Relaxed point defects in NbIrGe (Pnma)

Each is one defect in a periodic cell, named by the atoms that it adds and removes. Nearby atoms may have rearranged, and its site needn't be the most stable one. Unless it was free, the lattice is the bulk crystal's, which may come from another functional.

One interstitial O atom (Ge24Ir24Nb24O), relaxed in LDA with the lattice free:
73
Lattice="-6.4317 0 7.3522 0.0001 0 14.7045 0 11.5638 0" pbc="T T T"
Ir -0.93 2.89 3.226
Ir -0.963 6.727 3.233
Ir -0.963 10.617 3.233
Ge -1.56 0.975 4.597
Ge -1.56 4.806 4.597
Ge -1.625 8.672 4.584
Nb -3.393 2.89 4.983
Nb -3.397 6.718 4.997
Nb -3.397 10.626 4.997
Nb -0.191 6.743 6.04
Nb -0.191 10.601 6.04
Nb -0.193 2.89 6.055
Ge -4.757 0.993 6.451
Ge -4.757 4.787 6.451
Ge -4.785 8.672 6.455
Ir -2.301 0.964 6.919
Ir -2.301 4.817 6.919
Ir -2.295 8.672 6.906
Ir -4.143 2.89 7.826
Ir -4.147 6.743 7.797
Ir -4.147 10.601 7.797
Ge -1.679 2.89 8.278
Ge -1.667 6.743 8.273
Ge -1.667 10.601 8.273
Nb -6.27 0.976 8.664
Nb -6.27 4.805 8.664
Nb -6.278 8.672 8.699
Nb -3.15 8.672 9.623
Nb -3.066 0.948 9.717
Nb -3.066 4.832 9.717
Ge -4.882 2.89 10.137
Ge -4.943 6.735 10.118
Ge -4.943 10.609 10.118
Ir -0.928 2.89 10.589
Ir -0.926 6.743 10.594
Ir -0.926 10.601 10.594
Ir -5.52 0.969 11.492
Ir -5.52 4.812 11.492
Ir -5.658 8.672 11.521
O -3.016 8.672 11.604
Ge -1.576 0.968 11.929
Ge -1.576 4.812 11.929
Ge -1.229 8.672 12.118
Nb -3.42 6.754 12.31
Nb -3.42 10.591 12.31
Nb -3.402 2.89 12.36
Nb -0.184 2.89 13.396
Nb -0.155 6.65 13.439
Nb -0.155 10.694 13.439
Ge -4.794 0.971 13.807
Ge -4.794 4.809 13.807
Ge -4.798 8.672 13.828
Ir -2.316 0.959 14.237
Ir -2.316 4.821 14.237
Ir -2.275 8.672 14.33
Ir -4.153 6.741 15.14
Ir -4.153 10.603 15.14
Ir -4.148 2.89 15.162
Ge -1.679 2.89 15.606
Ge -1.674 6.722 15.624
Ge -1.674 10.623 15.624
Nb -6.273 0.975 16.025
Nb -6.273 4.805 16.025
Nb -6.277 8.672 16.043
Nb -3.051 0.977 17.073
Nb -3.051 4.803 17.073
Nb -3.054 8.672 17.064
Ge -4.887 2.89 17.477
Ge -4.878 6.718 17.454
Ge -4.878 10.627 17.454
Ir -5.517 0.968 18.838
Ir -5.517 4.812 18.838
Ir -5.387 8.672 18.8
